Relaxed surfaces of ScVO4 (C2/m)

Miller indices refer to the conventional cell with roughly a = 10.2 Å, b = 9.2 Å, c = 7.0 Å, beta = 105.5°. A slab's termination, or an adsorbate's site, needn't be the most stable one. Unless it was free, the lattice is the bulk crystal's, which may come from another functional.

A (001) slab (32 O, 8 Sc and 8 V atoms), relaxed in r2SCAN+rVV10 with the first 23 atoms held:
48
Lattice="6.8727 0 0 -0.6306 6.8437 0 0 0 28.5389" pbc="T T F"
O 3.639 1.011 11.824
O 5.569 3.128 11.824
O 6.508 0.332 12.069
Sc 3.459 3.114 12.239
O 1.408 3.114 12.395
O 3.27 5.156 12.395
V -0.096 3.225 13.108
V 3.022 6.643 13.108
O -0.344 4.712 13.821
O 1.518 6.754 13.821
Sc -0.532 6.754 13.977
O 3.922 2.692 14.147
O -0.082 2.013 14.392
O 4.23 6.74 14.392
V 3.751 2.847 15.817
O -0.585 6.802 16.191
O 2.22 2.342 16.259
O 4.114 4.419 16.259
Sc 0.224 2.174 16.457
Sc 4.098 6.421 16.457
O 4.907 1.793 16.723
O 0.209 4.176 16.654
O 2.103 6.253 16.654
O 2.81 3.706 7.542
V 2.369 4.108 9.02
O 0.733 3.606 9.301
O 2.719 5.783 9.301
O 5.453 1.295 9.612
Sc 3.351 0.824 9.84
Sc 5.729 3.431 9.84
O 1.311 0.726 9.907
O 5.639 5.471 9.907
O 3.491 3.084 10.073
V 6.643 0.21 10.365
V 0.573 5.746 17.083
O 0.058 1.9 18.549
O 4.356 6.612 18.549
O 0.422 5.884 18.736
Sc 4.818 1.874 18.81
O 2.848 1.846 19.18
O 4.665 3.838 19.18
V 1.294 2.006 19.858
V 4.363 5.371 19.858
O 0.986 3.487 20.619
Sc 0.794 5.544 20.637
O 2.86 5.542 20.619
O 1.167 0.761 20.971
O 5.591 5.612 20.971

A (001) slab (32 O, 8 Sc and 8 V atoms), relaxed in r2SCAN+rVV10:
48
Lattice="6.8727 0 0 -0.6306 6.8437 0 0 0 28.2944" pbc="T T F"
O 3.582 2.037 7.449
O 6.358 2.478 7.637
Sc 1.575 2.57 7.788
O 1.852 4.359 7.966
V 4.875 2.435 8.447
O 4.425 3.974 9.386
O 5.036 1.343 9.711
O 1.907 2.466 9.783
Sc 2.137 4.64 9.857
O 1.87 6.661 9.946
O 0.092 4.631 10.326
V 5.413 4.442 10.826
V 2.082 1.121 10.889
O 4.783 5.875 11.402
O 0.597 0.904 11.618
Sc 5.426 1.05 11.684
O 2.702 4.174 11.844
O 5.457 3.175 12.031
O 3.318 1.233 12.137
V 2.436 4.204 13.491
O 0.919 3.545 13.788
O 5.432 1.145 13.882
Sc 5.813 3.363 14.09
O 2.64 5.772 14.077
Sc 3.221 0.934 14.205
O 5.764 5.369 14.217
O 3.601 3.152 14.413
O 1.242 0.753 14.506
V 6.598 0.093 14.803
O 5.716 3.064 16.158
O 3.577 1.123 16.263
O 6.332 0.124 16.451
Sc 3.608 3.247 16.61
O 1.564 3.394 16.676
O 3.62 5.266 16.892
V 0.079 3.176 17.405
V 2.99 6.699 17.468
O 1.438 6.51 17.969
O -0.339 4.48 18.348
Sc 6.266 6.501 18.437
O 0.254 1.832 18.511
O 3.997 2.955 18.584
O 4.609 0.323 18.908
V 4.159 1.862 19.847
O -0.321 6.782 20.329
Sc 0.586 1.728 20.507
O 2.676 1.819 20.657
O 5.452 2.26 20.846

A (001) slab (48 O, 12 Sc and 12 V atoms), relaxed in r2SCAN+rVV10 with the first 30 atoms held:
72
Lattice="6.8727 0 0 -0.6306 6.8437 0 0 0 35.2361" pbc="T T F"
O -0.344 4.712 13.821
O 1.518 6.754 13.821
Sc -0.532 6.754 13.977
O 3.922 2.692 14.147
O -0.082 2.013 14.392
O 4.23 6.74 14.392
V 3.751 2.847 15.817
O -0.585 6.802 16.191
O 2.22 2.342 16.259
O 4.114 4.419 16.259
Sc 0.224 2.174 16.457
Sc 4.098 6.421 16.457
O 4.907 1.793 16.723
O 0.209 4.176 16.654
O 2.103 6.253 16.654
V 0.571 5.748 17.096
O 0.093 1.855 18.522
O 4.404 6.581 18.522
O 0.401 5.903 18.766
Sc 4.854 1.841 18.936
O 2.804 1.841 19.093
O 4.666 3.882 19.093
V 1.3 1.952 19.805
V 4.418 5.37 19.805
O 1.052 3.439 20.518
O 2.914 5.481 20.518
Sc 0.864 5.481 20.674
O 5.317 1.419 20.844
O 1.314 0.74 21.089
O 5.626 5.467 21.089
O 2.825 3.692 7.53
V 2.391 4.088 9.011
O 0.759 3.582 9.306
O 2.745 5.759 9.306
O 5.475 1.275 9.624
O 1.339 0.706 9.849
O 5.662 5.446 9.849
Sc 3.377 0.799 9.851
Sc 5.756 3.408 9.851
O 3.514 3.063 10.066
V 6.681 0.175 10.326
O 3.617 1.008 11.845
O 5.57 3.149 11.845
O 6.587 0.261 12.03
Sc 3.443 3.128 12.213
O 1.399 3.127 12.379
O 3.257 5.163 12.379
V -0.088 3.229 13.121
V 3.019 6.635 13.121
V 5.156 1.566 22.507
O 0.824 5.517 22.882
O 3.642 1.049 22.984
O 5.532 3.12 22.984
Sc 1.651 0.868 23.183
O 1.631 2.871 23.246
O 3.533 4.956 23.246
Sc 5.529 5.12 23.183
O 6.316 0.507 23.42
V 2.014 4.431 23.709
O 1.459 0.624 25.26
O 5.755 5.334 25.26
O 1.893 4.542 25.371
Sc 6.213 0.601 25.494
O 4.248 0.567 25.88
O 6.068 2.561 25.88
V 2.699 0.723 26.565
V 5.77 4.09 26.565
O 2.395 2.198 27.338
Sc 2.211 4.252 27.3
O 4.273 4.257 27.338
O 0.142 4.33 27.657
O 1.943 6.305 27.657
